Relaxed surfaces of GeSbSe (C2/m)

Miller indices refer to the conventional cell with roughly a = 11.8 Å, b = 4.2 Å, c = 7.2 Å, beta = 91.7°. A slab's termination, or an adsorbate's site, needn't be the most stable one. Unless it was free, the lattice is the bulk crystal's, which may come from another functional.

A (100) slab (6 Ge, 6 Sb and 6 Se atoms), relaxed in r2SCAN+rVV10:
18
Lattice="4.1402 0 0 0 7.0571 0 0 0 29.2085" pbc="T T F"
Se 0 4.225 7.136
Sb 2.07 0.543 7.468
Ge 0 2.078 8.173
Ge 0 4.952 9.411
Sb 2.07 6.505 10.094
Se 0 2.801 10.461
Se 2.07 4.353 12.957
Sb 0 0.631 13.276
Ge 2.07 2.181 13.96
Ge 2.07 5.078 15.249
Sb 0 6.628 15.933
Se 2.07 2.907 16.252
Se 0 4.459 18.748
Sb 2.07 0.754 19.114
Ge 0 2.307 19.798
Ge 0 5.181 21.036
Sb 2.07 6.717 21.741
Se 0 3.035 22.073
